Relaxed structures: AlAs0.875Sb0.125/In0.1875Al0.8125As on AlAs(001)

Each layer is strained to the substrate's lattice, and an alloy is one quasirandom cell.

A superlattice of the two layers (Al44As45In4Sb3), relaxed in r2SCAN:
96
Lattice="8.0115 0 0 0 8.0115 0 0 0 34.8111" pbc="T T T"
Al 0.101 4.007 0.649
Al 3.903 4.008 0.675
Al 0.007 8.009 0.738
Al 3.999 8.007 0.73
As 1.997 4.01 2.188
Sb 6.013 4.011 2.175
As 2.007 8.005 2.171
As 6.005 8.005 2.165
Al 2.012 1.994 3.6
Al 2.002 6.016 3.619
Al 5.999 1.905 3.682
Al 6.009 6.106 3.703
As 0.02 1.985 5.034
As 3.986 1.987 5.079
As 0.02 6.023 5.083
As 3.986 6.023 5.088
Al 0.015 0.025 6.481
Al 3.992 0.002 6.518
Al 0.002 3.978 6.463
Al 4.006 4.003 6.5
As 1.983 0.024 7.907
As 6.029 0.022 7.908
As 1.985 3.98 7.913
As 6.029 3.98 7.912
Al 1.909 6.025 9.275
Al 6.112 6.01 9.295
Al 1.995 1.982 9.366
Al 6.017 1.998 9.384
As 0.015 1.982 10.812
As 3.991 1.96 10.796
As 0.019 6.034 10.813
Sb 3.997 6.034 10.809
Al 0.09 4.005 12.195
Al 0.006 0.008 12.294
Al 3.897 3.893 12.259
Al 4.006 0.095 12.391
As 1.984 3.986 13.747
Sb 6.01 3.992 13.743
As 1.978 0.02 13.778
As 6.037 0.025 13.781
Al 1.985 2.014 15.214
Al 2.011 5.999 15.175
Al 6.021 1.928 15.309
Al 5.995 6.094 15.267
As 0.02 5.93 16.611
As 3.978 1.988 16.672
As 0.023 2.08 16.666
As 3.978 6.029 16.665
Al 3.978 0.001 18.113
Al 0.002 4.02 18.14
Al 4.003 4.01 18.08
In 0.029 7.996 18.189
As 2.032 4.013 19.55
As 5.979 4.013 19.541
As 5.879 8.01 19.632
As 2.138 8.009 19.686
Al 2.059 2.034 21.021
Al 5.951 2.023 21.002
Al 2.062 5.981 21.03
Al 5.948 5.993 21.01
As 8.006 2.009 22.309
As 8.006 6.006 22.312
As 4.01 2.018 22.525
As 4.01 5.996 22.534
In -0.001 0.002 23.951
Al 4.006 0.003 23.961
Al 4.008 4.005 23.959
In 8.009 4.007 23.958
As 2.101 0.001 25.496
As 5.911 0.001 25.496
As 2.113 4.006 25.477
As 5.899 4.006 25.476
Al 2.053 2.016 26.896
Al 5.961 2.018 26.892
Al 2.054 5.996 26.895
Al 5.96 5.994 26.891
As 8.009 2.104 28.226
As 8.009 5.908 28.224
As 4.011 2.006 28.384
As 4.011 6.007 28.385
In 7.996 0 29.75
Al 4.018 0.001 29.798
Al -0.001 4.006 29.76
Al 4.008 4.006 29.811
As 1.99 4.005 31.218
As 6.022 4.005 31.226
As 2.087 0.001 31.263
As 5.922 0.001 31.316
Al 2.011 1.998 32.65
Al 2.012 6.015 32.646
Al 6.001 2.023 32.69
Al 6 5.989 32.687
As 0.02 1.981 34.082
As 3.985 1.999 34.101
As 0.021 6.03 34.078
As 3.985 6.011 34.095
